Relaxed point defects in ZnGeP2 (I-42d)

Each is one defect in a periodic cell, named by the atoms that it adds and removes. Nearby atoms may have rearranged, and its site needn't be the most stable one. Unless it was free, the lattice is the bulk crystal's, which may come from another functional.

One P vacancy (Ge12P23Zn12, charge -3), loosely relaxed in r2SCAN+rVV10:
47
Lattice="2.7152 -8.1455 -5.3483 2.7152 8.1455 -5.3483 8.1455 -2.7152 5.3483" pbc="T T T"
Zn 5.558 2.185 -8.393
Zn 5.447 -2.671 -8.038
P 4.112 -4.071 -6.726
P 6.83 -1.34 -6.681
P 4.103 1.292 -6.686
Zn 2.745 2.71 -5.366
Zn 2.723 -2.773 -5.35
Zn 8.132 -2.739 -5.331
Ge 5.436 -0.07 -5.344
Ge 5.195 -5.663 -5.242
Zn 2.815 -7.681 -4.98
P 6.724 -4.139 -4.073
P 12.24 -4.015 -4.073
P 4.073 -1.388 -3.984
P 9.562 -1.377 -4.014
P 6.787 1.344 -4.044
P 4.114 4.086 -4.043
Ge 5.169 -7.853 -2.771
Zn 8.086 -5.449 -2.669
Ge 5.446 -2.797 -2.708
Ge 10.873 -2.763 -2.666
Zn 8.164 -0.008 -2.695
Ge 5.442 2.704 -2.704
Zn 2.723 0.005 -2.636
P 4.053 -4.203 -1.479
P 6.773 -1.398 -1.352
P 4.074 1.436 -1.353
P 6.802 4.068 -1.366
P 9.546 -9.457 -1.343
P 6.814 -6.879 -1.31
P 9.491 -4.085 -1.328
P 9.517 1.401 -1.347
P 1.327 -1.25 -1.173
Ge 2.757 -2.739 -0.068
Ge 8.211 -8.104 0.031
Zn 5.477 -5.438 -0.037
Ge 8.149 -2.709 -0.008
Zn 5.373 -0.014 -0.036
Ge 8.148 2.74 0.002
P 6.792 -4.039 1.337
P 3.935 -1.284 1.322
P 9.486 -1.34 1.333
P 6.771 1.359 1.299
P 9.579 -6.832 1.458
Ge 8.196 -5.345 2.729
Zn 5.398 -2.614 2.653
Ge 8.142 0.065 2.659

One P vacancy (Ge12P23Zn12, charge +1), loosely relaxed in r2SCAN+rVV10:
47
Lattice="2.7152 -8.1455 -5.3483 2.7152 8.1455 -5.3483 8.1455 -2.7152 5.3483" pbc="T T T"
Zn 5.476 -2.775 -7.942
Zn 5.215 2.905 -7.861
P 6.811 -1.268 -6.751
P 4.073 1.309 -6.691
P 4.101 -4.169 -6.62
Zn 2.757 -2.706 -5.395
Zn 8.156 -2.72 -5.399
Ge 5.461 -0.003 -5.351
Zn 2.73 2.719 -5.34
Zn 8.158 2.701 -5.345
Ge 5.453 5.419 -5.329
Ge 5.353 -5.614 -5.18
P 6.739 -4.086 -4.057
P 9.512 -1.354 -4.04
P 4.098 -1.349 -4.031
P 6.77 1.365 -3.998
P 4.104 4.064 -3.998
P 12.21 -4.127 -3.938
Ge 5.392 -8.019 -2.814
Zn 8.16 -5.396 -2.699
Ge 5.455 -2.703 -2.712
Ge 10.85 -2.711 -2.695
Zn 2.76 0.025 -2.683
Zn 8.156 0.006 -2.685
Ge 5.425 2.705 -2.645
P 6.777 -6.777 -1.388
P 4.108 -4.055 -1.354
P 9.517 -4.049 -1.354
P 6.815 -1.384 -1.358
P 9.512 -9.451 -1.343
P 1.409 -1.375 -1.343
P 4.071 1.363 -1.29
P 9.526 1.37 -1.346
P 6.812 4.049 -1.34
Zn 10.67 5.236 -0.159
Ge 8.117 -8.144 -0.033
Ge 8.164 -2.709 -0.012
Zn 5.461 -0.027 -0.028
Ge 8.159 2.691 0
P 9.471 -6.748 1.27
P 6.8 -4.048 1.32
P 9.504 -1.361 1.336
P 4.053 -1.327 1.333
P 6.809 1.351 1.333
Ge 8.138 -5.403 2.67
Zn 5.434 -2.7 2.675
Ge 8.182 0.011 2.663

One P vacancy (Ge12P23Zn12, charge -1), loosely relaxed in r2SCAN+rVV10:
47
Lattice="2.7152 -8.1455 -5.3483 2.7152 8.1455 -5.3483 8.1455 -2.7152 5.3483" pbc="T T T"
Zn 5.503 -2.685 -8.006
Zn 5.304 2.822 -7.852
P 4.109 -4.047 -6.75
P 4.103 1.268 -6.659
P 6.862 -1.381 -6.633
Zn 2.749 -2.714 -5.411
Ge 10.836 -0.011 -5.355
Ge 5.105 -5.661 -5.287
Zn 8.113 -2.829 -5.302
Ge 5.488 -0.076 -5.331
Zn 2.763 2.714 -5.334
P 6.653 -4.207 -4.068
P 12.254 -4.047 -4.009
P 4.091 -1.374 -4.009
P 9.517 -1.396 -4.012
P 6.796 1.349 -4.012
P 4.136 4.085 -4.016
Ge 5.148 -7.95 -2.764
Zn 8.096 -5.444 -2.693
Ge 5.468 -2.753 -2.721
Ge 10.867 -2.727 -2.684
Zn 2.785 0.043 -2.684
Zn 8.163 -0.007 -2.673
Ge 5.447 2.699 -2.663
P 9.531 -9.414 -1.369
P 6.784 -6.873 -1.373
P 9.488 -4.062 -1.363
P 9.558 1.372 -1.354
P 4.134 -4.058 -1.319
P 1.436 -1.361 -1.336
P 6.777 -1.377 -1.343
P 4.053 1.435 -1.315
P 6.828 4.057 -1.342
Zn 5.505 -5.477 -0.005
Ge 2.783 -2.69 0.038
Ge 8.161 -2.697 -0.017
Zn 5.384 0.006 -0.024
Ge 8.192 2.721 -0.023
P 9.522 -6.799 1.302
P 6.822 -4.05 1.34
P 9.496 -1.342 1.337
P 6.805 1.386 1.283
P 3.998 -1.26 1.403
Ge 8.169 0.09 2.634
Ge 8.191 -5.406 2.667
Zn 5.42 -2.665 2.665
Zn 8.065 -2.761 5.198

One P vacancy (Ge12P23Zn12, charge -2, atomic moments summing to 0.5 μB), relaxed in r2SCAN+rVV10:
47
Lattice="2.7152 -8.1455 -5.3483 2.7152 8.1455 -5.3483 8.1455 -2.7152 5.3483" pbc="T T T"
Zn 5.443 -2.695 -8.035
Zn 5.282 2.829 -7.863
P 4.094 -4.069 -6.742
P 6.82 -1.38 -6.683
P 4.08 1.263 -6.674
Zn 2.744 -2.723 -5.397
Ge 5.474 -0.078 -5.35
Ge 5.141 -5.644 -5.268
Zn 8.134 -2.768 -5.335
Zn 2.742 2.711 -5.341
Zn 2.988 -7.965 -5.147
P 6.703 -4.155 -4.089
P 12.258 -4.022 -4.061
P 4.082 -1.371 -4.003
P 9.539 -1.373 -4.033
P 6.791 1.347 -4.036
P 4.128 4.078 -4.028
Ge 5.002 -7.963 -2.917
Zn 8.069 -5.465 -2.693
Ge 5.476 -2.755 -2.734
Ge 10.858 -2.752 -2.713
Zn 2.753 0.016 -2.655
Zn 8.164 -0.009 -2.689
Ge 5.443 2.694 -2.677
P 6.733 -6.939 -1.447
P 9.48 -4.077 -1.367
P 9.54 1.382 -1.353
P 6.821 4.052 -1.352
P 9.616 -9.504 -1.28
P 4.15 -4.087 -1.339
P 6.778 -1.381 -1.343
P 1.404 -1.334 -1.261
P 4.053 1.432 -1.324
Ge 8.147 -8.144 -0.064
Zn 5.538 -5.509 -0.036
Ge 2.789 -2.708 0.012
Ge 8.162 -2.71 -0.015
Zn 5.369 -0.011 -0.018
Ge 8.176 2.723 -0.004
P 9.499 -6.771 1.323
P 6.813 -4.057 1.336
P 9.491 -1.349 1.343
P 6.791 1.356 1.298
P 3.968 -1.273 1.401
Ge 8.199 -5.379 2.699
Zn 5.447 -2.645 2.694
Ge 8.138 0.046 2.668

One P vacancy (Ge12P23Zn12, charge -4, atomic moments summing to 0.5 μB), relaxed in r2SCAN+rVV10:
47
Lattice="2.7152 -8.1455 -5.3483 2.7152 8.1455 -5.3483 8.1455 -2.7152 5.3483" pbc="T T T"
Zn 5.435 -2.71 -8.014
P 4.095 -4.086 -6.675
P 6.828 -1.329 -6.721
P 4.146 1.321 -6.746
Zn 8.134 -2.726 -5.362
Ge 5.446 -0.059 -5.372
Zn 2.763 2.7 -5.389
Zn 2.912 -7.743 -4.952
Ge 5.069 -5.659 -5.045
P 6.732 -4.104 -4.075
P 12.239 -4.038 -4.062
P 6.803 1.348 -4.065
P 4.071 -1.355 -3.978
P 9.56 -1.374 -4.037
P 4.111 4.066 -4.03
Zn 2.931 -5.827 -3.11
Ge 5.111 -7.878 -2.941
Zn 8.076 -5.437 -2.671
Ge 5.449 -2.777 -2.706
Ge 10.881 -2.747 -2.682
Zn 8.162 -0.012 -2.707
Ge 5.426 2.656 -2.683
Zn 2.731 0.023 -2.583
P 4.051 -4.196 -1.486
P 6.766 -6.914 -1.395
P 9.513 1.394 -1.35
P 6.805 4.042 -1.369
P 9.58 -9.501 -1.313
P 9.49 -4.058 -1.331
P 6.762 -1.375 -1.34
P 4.012 1.486 -1.27
P 1.325 -1.244 -1.146
Zn 5.499 -5.453 -0.083
Ge 8.192 -8.1 -0.024
Zn 10.853 -5.462 0.011
Ge 2.772 -2.737 -0.034
Ge 8.147 -2.69 -0.003
Zn 5.338 -0.001 -0.021
Ge 8.142 2.722 0.014
P 6.805 -4.061 1.317
P 9.503 -1.339 1.34
P 6.772 1.347 1.32
P 9.53 -6.816 1.425
P 3.976 -1.329 1.365
Ge 8.209 -5.355 2.725
Zn 5.439 -2.658 2.668
Ge 8.149 0.049 2.687

One Zn vacancy (Ge12P24Zn11, charge -2), relaxed in r2SCAN+rVV10:
47
Lattice="2.7152 -8.1455 -5.3483 2.7152 8.1455 -5.3483 8.1455 -2.7152 5.3483" pbc="T T T"
Zn 5.391 -2.652 -8.105
P 4.084 -4.075 -6.72
P 6.784 -1.328 -6.711
P 4.06 1.326 -6.701
Zn 8.147 -2.704 -5.365
Ge 5.415 -0.007 -5.358
Ge 5.381 -5.45 -5.33
Zn 2.715 -2.736 -5.348
Zn 2.713 2.706 -5.343
P 4.008 -6.927 -4.175
P 12.287 -3.935 -4.156
P 6.762 -4.07 -4.026
P 4.067 -1.352 -3.99
P 9.523 -1.351 -4.015
P 6.759 1.354 -4.01
P 4.104 4.078 -4.019
Zn 2.766 -5.515 -2.752
Ge 5.404 -8.098 -2.734
Zn 8.141 -5.43 -2.678
Ge 10.885 -2.763 -2.728
Ge 5.427 -2.727 -2.681
Zn 8.151 0.002 -2.67
Ge 5.424 2.716 -2.668
Zn 2.643 -0.043 -2.596
P 4.079 -4.09 -1.359
P 6.789 -6.819 -1.34
P 9.502 -4.051 -1.336
P 6.785 -1.387 -1.33
P 4.058 1.381 -1.33
P 9.504 1.383 -1.336
P 6.801 4.043 -1.33
P 9.637 -9.558 -1.199
P 1.247 -1.319 -1.181
Ge 8.181 -8.181 -0.044
Zn 5.454 -5.43 0.011
Ge 2.713 -2.702 -0.04
Ge 8.149 -2.721 0.018
Zn 5.416 -0.003 0.015
Ge 8.189 2.747 0.039
P 9.485 -6.81 1.342
P 6.811 1.365 1.33
P 6.821 -4.081 1.37
P 4.068 -1.382 1.366
P 9.475 -1.353 1.363
Ge 8.211 -5.417 2.717
Ge 8.092 -0.018 2.713
Zn 5.499 -2.673 2.752

One Ge vacancy (Ge11P24Zn12, charge -4), relaxed in r2SCAN+rVV10:
47
Lattice="2.7152 -8.1455 -5.3483 2.7152 8.1455 -5.3483 8.1455 -2.7152 5.3483" pbc="T T T"
Zn 5.437 -0.012 -10.656
Zn 5.544 -2.622 -7.952
Ge 8.127 -0.131 -7.978
Zn 5.332 2.615 -7.927
P 4.096 -4.073 -6.681
P 6.686 -1.147 -6.575
P 4.142 1.183 -6.54
Zn 8.027 -2.641 -5.438
Zn 2.788 2.682 -5.432
Ge 5.444 5.391 -5.358
Ge 5.435 -5.461 -5.349
Zn 2.777 -2.652 -5.259
Ge 10.818 -0.004 -5.339
Zn 8.077 2.604 -5.239
P 4.269 -1.28 -4.147
P 6.571 1.24 -4.139
P 4.116 -6.811 -3.971
P 6.74 -4.064 -4.009
P 12.17 -4.038 -3.951
P 9.451 -1.355 -4.038
P 4.094 4.075 -3.991
Zn 2.812 -0.089 -2.784
Zn 8.061 0.111 -2.774
Zn 8.135 -5.414 -2.675
Ge 5.302 -2.704 -2.722
Ge 5.541 2.684 -2.742
Ge 10.876 2.697 -2.662
Ge 10.875 -2.563 -2.617
P 6.777 -6.815 -1.355
P 9.522 -4.045 -1.353
P 6.793 -1.404 -1.399
P 4.086 1.391 -1.385
P 9.507 -9.48 -1.33
P 4.073 -4.128 -1.311
P 1.381 -1.363 -1.341
P 9.485 1.382 -1.325
P 6.765 4.098 -1.303
Zn 5.468 0.008 -0.064
Ge 8.139 -2.719 -0.031
Ge 8.16 2.772 -0.001
P 9.492 -6.802 1.329
P 6.821 -4.101 1.332
P 4.103 -1.359 1.277
P 9.497 -1.359 1.318
P 6.828 1.367 1.331
Zn 5.432 -2.727 2.665
Ge 8.18 -0.004 2.675

One Ge vacancy (Ge11P24Zn12, charge -3, atomic moments summing to 0.6 μB), relaxed in r2SCAN+rVV10:
47
Lattice="2.7152 -8.1455 -5.3483 2.7152 8.1455 -5.3483 8.1455 -2.7152 5.3483" pbc="T T T"
Zn 5.444 0.001 -10.677
Zn 5.487 -2.658 -7.991
Ge 8.108 -0.08 -8
Zn 5.375 2.66 -7.982
P 4.083 -4.073 -6.683
P 6.635 -1.167 -6.63
P 4.197 1.197 -6.617
Ge 5.45 -5.444 -5.371
Zn 8.016 -2.618 -5.376
Ge 10.827 0 -5.35
Zn 2.806 2.651 -5.368
Ge 5.439 5.392 -5.361
Zn 2.778 -2.656 -5.251
Zn 8.087 2.62 -5.228
P 4.269 -1.283 -4.145
P 6.588 1.261 -4.122
P 4.116 -6.783 -4.004
P 6.738 -4.062 -3.997
P 12.179 -4.057 -3.993
P 9.472 -1.336 -4.013
P 4.11 4.066 -3.982
Zn 2.818 -0.099 -2.771
Zn 8.142 -5.419 -2.672
Ge 5.302 -2.698 -2.714
Zn 8.053 0.1 -2.745
Ge 5.547 2.689 -2.718
Ge 10.87 2.699 -2.653
Ge 10.888 -2.626 -2.644
P 6.783 -1.411 -1.38
P 4.092 1.389 -1.382
P 9.507 -9.479 -1.339
P 6.769 -6.806 -1.349
P 4.082 -4.122 -1.307
P 9.526 -4.054 -1.346
P 1.379 -1.365 -1.338
P 9.501 1.354 -1.318
P 6.757 4.12 -1.293
Ge 8.144 -2.72 -0.025
Zn 5.444 -0.004 -0.046
Ge 8.143 2.748 -0.004
P 9.477 -6.791 1.326
P 6.821 -4.094 1.339
P 4.073 -1.361 1.302
P 9.502 -1.379 1.333
P 6.818 1.355 1.333
Zn 5.43 -2.722 2.668
Ge 8.18 -0.004 2.671

One interstitial P atom (Ge12P25Zn12, charge +1), loosely relaxed in r2SCAN+rVV10:
49
Lattice="2.7152 -8.1455 -5.3483 2.7152 8.1455 -5.3483 8.1455 -2.7152 5.3483" pbc="T T T"
Zn 6.35 -2.661 -8.082
P 4.057 1.386 -6.662
P 3.649 -4.182 -6.578
P 6.992 -1.168 -6.604
Ge 5.389 -5.388 -5.433
Zn 8.207 -2.739 -5.353
Ge 5.406 0.022 -5.373
Ge 10.849 -0.044 -5.342
Zn 2.755 7.99 -5.256
P 4.387 3.969 -4.24
P 4.098 -6.788 -4.05
P 6.777 -4.067 -4.105
P 4.082 -1.349 -4.051
P 6.841 1.284 -4.057
P 9.512 -1.375 -3.988
P 12.019 -4.151 -3.924
Ge 5.475 -2.707 -2.772
Ge 5.502 2.623 -2.761
Ge 5.535 -8.057 -2.73
Zn 2.725 -5.443 -2.695
Zn 8.151 -5.386 -2.729
Zn 2.656 -0.021 -2.717
Zn 8.156 -0.032 -2.661
Ge 10.813 2.693 -2.668
Zn 8.072 5.369 -2.719
Ge 10.808 -2.664 -2.582
P 4.188 -4.085 -1.461
P 6.883 -6.78 -1.359
P 1.372 -1.43 -1.351
P 6.737 -1.353 -1.365
P 4 1.413 -1.448
P 6.716 4.018 -1.412
P 9.416 -4.006 -1.33
P 9.459 1.383 -1.323
P 9.387 -9.707 -1.23
Ge 2.897 -2.718 -0.159
Zn 5.348 0.047 -0.093
Ge 8.003 2.679 -0.056
Zn 5.465 -5.459 -0.04
Ge 8.061 -2.687 -0.001
Zn 10.679 -5.322 0.109
Zn 10.791 0.053 0.057
P 6.776 -4.09 1.333
P 9.413 -1.362 1.348
P 4.096 -1.342 1.288
P 6.702 1.312 1.32
P 9.435 -6.819 1.377
P 9.729 1.996 2.214
Ge 7.899 -0.201 2.699

One interstitial P atom (Ge12P25Zn12, charge +3), loosely relaxed in r2SCAN+rVV10:
49
Lattice="2.7152 -8.1455 -5.3483 2.7152 8.1455 -5.3483 8.1455 -2.7152 5.3483" pbc="T T T"
P 4.795 1.481 -9.105
Zn 5.488 -2.728 -8.07
Ge 8.204 -0.059 -7.919
Zn 5.29 3.243 -7.543
P 4.093 -4.066 -6.751
P 4.1 1.22 -6.773
P 6.82 -1.404 -6.684
Ge 5.463 -5.353 -5.435
Zn 8.175 -2.782 -5.359
Zn 2.79 -2.727 -5.363
Ge 5.53 -0.04 -5.35
Zn 2.77 2.763 -5.383
Zn 8.24 2.69 -5.259
P 4.21 -6.929 -4.114
P 6.781 -4.098 -4.003
P 12.201 -4.119 -4.023
P 9.512 -1.38 -4.036
P 4.123 -1.345 -4.041
P 6.799 1.36 -4.014
P 4.154 4.076 -4.041
Zn 8.161 -5.47 -2.708
Ge 10.743 -2.844 -2.708
Ge 5.509 -2.654 -2.712
Zn 2.782 0.026 -2.711
Zn 8.173 -0.003 -2.701
Ge 5.457 2.708 -2.684
P 9.596 -9.479 -1.377
P 1.506 -1.444 -1.394
P 9.536 1.357 -1.374
P 6.819 4.039 -1.359
P 6.809 -6.787 -1.324
P 9.463 -4.133 -1.3
P 6.839 -1.345 -1.34
P 4.094 1.377 -1.341
P 4.277 -3.918 -1.185
Ge 8.136 -8.196 -0.064
Ge 8.159 2.681 -0.057
Ge 8.173 -2.703 -0.013
Zn 5.473 0.027 -0.02
Ge 2.814 -2.651 0.098
P 9.486 -6.793 1.293
P 9.574 -1.373 1.277
P 6.844 1.358 1.317
P 6.876 -4.05 1.367
P 4.14 -1.286 1.394
Ge 8.225 0.002 2.588
Ge 8.169 -5.42 2.701
Zn 5.473 -2.727 2.7
Zn 8.197 -2.917 5.169

One interstitial P atom (Ge12P25Zn12, charge -1), loosely relaxed in r2SCAN+rVV10:
49
Lattice="2.7152 -8.1455 -5.3483 2.7152 8.1455 -5.3483 8.1455 -2.7152 5.3483" pbc="T T T"
Zn 5.426 -2.635 -8.068
P 4.143 -4.091 -6.761
P 6.811 -1.349 -6.678
P 4.114 1.448 -6.564
Zn 2.828 -2.646 -5.501
Zn 8.156 -2.741 -5.377
Ge 5.473 0.003 -5.367
Ge 5.429 -5.427 -5.345
Zn 8.108 2.715 -5.324
Ge 5.423 5.397 -5.344
Zn 2.769 2.582 -5.063
P 9.504 -1.353 -4.072
P 4.088 -6.809 -4.015
P 6.765 -4.054 -3.999
P 4.102 -1.329 -4.032
P 6.771 1.366 -3.981
P 4.171 4.072 -3.903
P 12.089 -3.859 -3.812
Ge 5.445 -8.165 -2.683
Zn 2.719 -5.41 -2.699
Ge 5.426 -2.682 -2.678
Zn 8.113 -0.027 -2.744
Zn 8.185 5.391 -2.662
Zn 2.72 -0.044 -2.624
Ge 5.502 2.708 -2.61
Zn 8.05 -5.381 -2.55
Ge 10.817 -2.501 -2.545
P 9.962 0.969 -1.814
P 9.512 -9.498 -1.343
P 6.738 -6.825 -1.284
P 4.083 -4.048 -1.347
P 9.487 -3.967 -1.317
P 1.343 -1.424 -1.344
P 6.785 -1.333 -1.333
P 4.078 1.374 -1.318
P 6.826 4.046 -1.29
Ge 8.174 -8.149 -0.023
Ge 8.094 -2.698 0.018
Zn 5.405 -0.002 0.032
P 9.921 2.039 -0.005
Zn 10.82 5.386 0.012
Ge 7.922 2.896 0.354
P 9.678 -6.784 1.124
P 6.813 -4.099 1.319
P 4.066 -1.404 1.355
P 9.418 -1.427 1.421
P 6.642 1.365 1.488
Ge 8.312 -5.492 2.455
Ge 8.123 0.027 2.68

One interstitial P atom (Ge12P25Zn12, charge -3), loosely relaxed in r2SCAN+rVV10:
49
Lattice="2.7152 -8.1455 -5.3483 2.7152 8.1455 -5.3483 8.1455 -2.7152 5.3483" pbc="T T T"
Ge 8.091 0.028 -8.004
Zn 5.479 -2.786 -7.933
P 4.075 1.374 -6.653
P 6.833 -1.358 -6.639
P 4.183 -4.136 -6.508
Ge 4.908 -6.307 -5.898
Ge 5.466 0.018 -5.361
Ge 5.405 5.448 -5.353
Zn 13.494 -2.788 -5.264
Zn 2.809 -2.69 -5.338
Zn 2.705 2.72 -5.319
Zn 8.124 -2.754 -5.234
P 7.016 1.395 -4.267
P 6.588 -3.97 -4.007
P 9.56 -1.352 -3.996
P 4.049 -1.237 -4.007
P 4.13 4.064 -4.012
P 12.188 -4.169 -3.942
P 3.894 -6.842 -3.848
Ge 5.706 2.728 -2.897
Zn 8.122 -5.174 -2.737
Ge 10.898 -2.715 -2.651
Ge 5.484 -2.506 -2.664
Zn 8.16 0.049 -2.698
Zn 2.694 -5.328 -2.593
Zn 2.676 0.176 -2.588
P 4.77 1.001 -1.823
P 6.897 -6.79 -1.464
P 4.109 -3.915 -1.363
P 9.558 -9.439 -1.316
P 9.558 -4.025 -1.27
P 1.35 -1.342 -1.335
P 9.526 1.394 -1.337
P 6.832 4.079 -1.32
P 6.777 -1.176 -1.221
Zn 5.587 -5.33 -0.209
Ge 8.166 -8.115 -0.016
Ge 8.176 -2.632 -0.033
P 4.336 2.122 0.015
Ge 8.129 2.679 0.015
Zn 5.452 -0.032 0.341
P 9.501 -6.738 1.328
P 6.839 -4.023 1.306
P 3.987 -1.41 1.427
P 9.456 -1.279 1.375
P 6.833 1.438 1.461
Ge 8.154 -5.397 2.66
Zn 5.491 -2.707 2.719
Ge 8.226 0.147 2.747

One interstitial P atom (Ge12P25Zn12, charge +2, atomic moments summing to 0.6 μB), loosely relaxed in r2SCAN+rVV10:
49
Lattice="2.7152 -8.1455 -5.3483 2.7152 8.1455 -5.3483 8.1455 -2.7152 5.3483" pbc="T T T"
P 4.966 1.351 -8.874
Zn 5.464 -2.752 -8.041
Ge 8.259 -0.103 -7.913
P 4.157 1.199 -6.761
P 4.076 -4.094 -6.706
P 6.84 -1.432 -6.681
Ge 5.467 -5.37 -5.383
Zn 2.779 -2.674 -5.385
Zn 2.796 2.781 -5.417
Zn 8.198 -2.785 -5.335
Ge 5.562 -0.06 -5.332
P 4.288 -7.021 -4.089
P 12.204 -4.157 -4.037
P 6.794 -4.093 -3.982
P 9.55 -1.374 -4.032
P 4.139 -1.344 -4.034
P 6.815 1.365 -4.008
P 4.147 4.075 -4.033
Zn 8.152 -5.492 -2.687
Ge 10.773 -2.839 -2.72
Ge 5.494 -2.673 -2.692
Zn 2.776 0.03 -2.717
Zn 8.193 -0.005 -2.708
Ge 5.461 2.71 -2.679
Zn 2.48 -4.74 -2.394
P 9.586 -9.494 -1.381
P 1.467 -1.42 -1.413
P 6.837 -1.338 -1.356
P 9.54 1.377 -1.389
P 6.843 -6.836 -1.292
P 9.463 -4.108 -1.329
P 4.089 1.382 -1.339
P 6.83 4.027 -1.345
P 4.219 -3.974 -1.232
Ge 8.219 -8.191 -0.001
Zn 5.517 -5.463 0.044
Ge 8.169 -2.688 -0.025
Zn 5.462 0.011 -0.026
Ge 8.149 2.648 -0.032
Ge 2.786 -2.668 0.056
P 9.385 -6.598 1.26
P 6.791 -3.981 1.327
P 9.581 -1.354 1.258
P 6.823 1.329 1.327
P 4.134 -1.33 1.361
Ge 8.213 -0.015 2.602
Ge 8.084 -5.329 2.654
Zn 5.443 -2.701 2.7
Zn 8.152 -2.899 5.17

One interstitial P atom (Ge12P25Zn12, charge -2, atomic moments summing to 0.5 μB), loosely relaxed in r2SCAN+rVV10:
49
Lattice="2.7152 -8.1455 -5.3483 2.7152 8.1455 -5.3483 8.1455 -2.7152 5.3483" pbc="T T T"
Zn 5.502 -2.77 -7.947
Zn 5.336 2.816 -7.892
P 6.863 -1.325 -6.685
P 4.094 -4.077 -6.597
P 4.051 1.359 -6.604
Ge 4.655 -6.235 -5.859
Zn 8.216 -2.692 -5.35
Ge 5.489 0.012 -5.353
Zn 13.452 -2.825 -5.297
Zn 2.827 -2.664 -5.275
Zn 2.711 2.739 -5.293
P 6.748 -6.023 -5.026
P 6.975 1.385 -4.175
P 6.838 -4.017 -4.058
P 9.6 -1.348 -4.016
P 4.164 4.072 -4.003
P 12.179 -4.187 -3.946
P 4.094 -1.219 -3.946
P 3.746 -6.878 -3.795
Ge 5.698 2.752 -2.823
Ge 5.406 -8.058 -2.731
Ge 10.919 -2.712 -2.654
Ge 5.483 -2.644 -2.732
Zn 8.211 0.019 -2.708
Zn 8.221 -5.263 -2.65
Zn 2.677 0.21 -2.527
P 4.599 1.214 -1.607
P 6.872 -6.768 -1.424
P 4.106 -3.971 -1.368
P 6.892 4.108 -1.354
P 9.547 -9.425 -1.335
P 9.615 -4.04 -1.261
P 6.916 -1.386 -1.342
P 1.362 -1.349 -1.322
P 9.538 1.389 -1.337
Zn 5.554 -5.349 -0.138
Ge 8.179 -8.101 -0.02
Ge 2.732 -2.693 -0.01
Ge 8.244 -2.687 0
Zn 5.598 -0.14 0.035
Ge 8.136 2.683 -0.002
P 9.498 -6.727 1.343
P 6.839 -4.009 1.314
P 4.049 -1.324 1.32
P 6.761 1.401 1.332
P 9.471 -1.273 1.388
Ge 8.152 -5.384 2.666
Zn 5.482 -2.636 2.661
Ge 8.149 0.15 2.68

One interstitial Zn atom (Ge12P24Zn13, charge +2), relaxed in r2SCAN+rVV10:
49
Lattice="2.7152 -8.1455 -5.3483 2.7152 8.1455 -5.3483 8.1455 -2.7152 5.3483" pbc="T T T"
Zn 5.459 -2.686 -7.993
P 4.138 -4.082 -6.654
P 6.79 -1.301 -6.666
P 4.074 1.373 -6.661
Zn 2.751 -2.732 -5.351
Zn 8.155 2.696 -5.35
Zn 2.751 -8.115 -5.317
Ge 5.463 -5.436 -5.326
Zn 8.139 -2.652 -5.33
Ge 5.439 0.033 -5.34
Ge 10.868 0.013 -5.326
Zn 2.787 2.771 -5.313
P 4.119 -6.771 -3.993
P 6.798 -4.055 -4.025
P 4.091 -1.342 -4.036
P 9.534 -1.334 -3.985
P 6.766 1.386 -3.991
P 4.118 4.13 -3.98
P 12.254 -4.003 -3.945
Ge 5.439 -8.134 -2.661
Zn 2.736 -5.431 -2.658
Ge 5.377 -2.761 -2.746
Zn 8.152 0.028 -2.725
Ge 5.458 2.76 -2.663
Zn 8.09 -5.405 -2.644
Ge 10.872 -2.675 -2.647
Zn 2.806 -0.02 -2.629
P 9.55 -4.095 -1.356
P 9.497 -9.493 -1.288
P 6.802 -6.813 -1.322
P 4.086 -4.055 -1.322
P 6.774 -1.477 -1.347
P 1.376 -1.341 -1.322
P 4.113 1.406 -1.336
P 9.547 1.506 -1.323
P 6.779 4.126 -1.319
Zn 8.168 0.005 -0.094
Ge 8.133 -2.86 -0.003
Ge 2.746 -2.69 -0.003
Zn 5.384 -0.02 0.012
Ge 8.192 2.894 0.022
P 9.531 -6.797 1.332
P 6.783 -4.111 1.371
P 4.065 -1.356 1.374
P 9.447 -1.382 1.371
P 6.876 1.395 1.355
Ge 8.247 -5.392 2.62
Zn 5.455 -2.697 2.688
Ge 8.16 0.007 2.814

One interstitial Ge atom (Ge13P24Zn12, charge +2), loosely relaxed in r2SCAN+rVV10:
49
Lattice="2.7152 -8.1455 -5.3483 2.7152 8.1455 -5.3483 8.1455 -2.7152 5.3483" pbc="T T T"
Zn 5.509 -2.548 -7.835
P 4.2 1.22 -6.81
P 4.012 -4.14 -6.656
P 6.897 -1.281 -6.604
Zn 2.863 2.494 -5.559
Zn 2.722 8.116 -5.351
Ge 5.439 -5.452 -5.349
Zn 8.154 -2.739 -5.287
Ge 5.468 -0.012 -5.313
Ge 10.809 -0.009 -5.331
P 4.119 4.048 -4.063
P 4.084 -6.801 -4.042
P 6.747 -4.079 -4.007
P 12.154 -4.087 -4.044
P 4.084 -1.356 -4.028
P 9.5 -1.365 -3.975
P 6.785 1.376 -4
Ge 5.449 -8.123 -2.706
Zn 2.746 -5.408 -2.742
Zn 8.116 -5.424 -2.676
Ge 10.826 -2.751 -2.681
Ge 5.406 -2.722 -2.688
Zn 2.72 -0.009 -2.694
Zn 8.11 -0.031 -2.657
Ge 5.4 2.666 -2.678
P 4.053 -4.064 -1.358
P 1.33 -1.37 -1.384
P 9.486 1.393 -1.372
P 6.693 4.111 -1.414
P 9.386 -9.584 -1.273
P 6.784 -6.808 -1.344
P 9.481 -4.07 -1.344
P 6.751 -1.387 -1.343
P 4.05 1.358 -1.348
Ge 2.707 -2.68 -0.077
Ge 8.006 2.777 -0.099
Zn 5.417 -5.428 -0.029
Zn 10.833 -5.404 0.009
Ge 8.105 -2.734 -0.043
Zn 5.406 -0.018 -0.02
P 9.477 -6.804 1.308
P 6.784 -4.079 1.314
P 4.025 -1.362 1.307
P 9.436 -1.387 1.343
Ge 9.771 1.307 1.308
P 6.744 1.356 1.326
Ge 8.15 -5.43 2.614
Zn 5.391 -2.729 2.605
Ge 7.981 -0.102 2.755
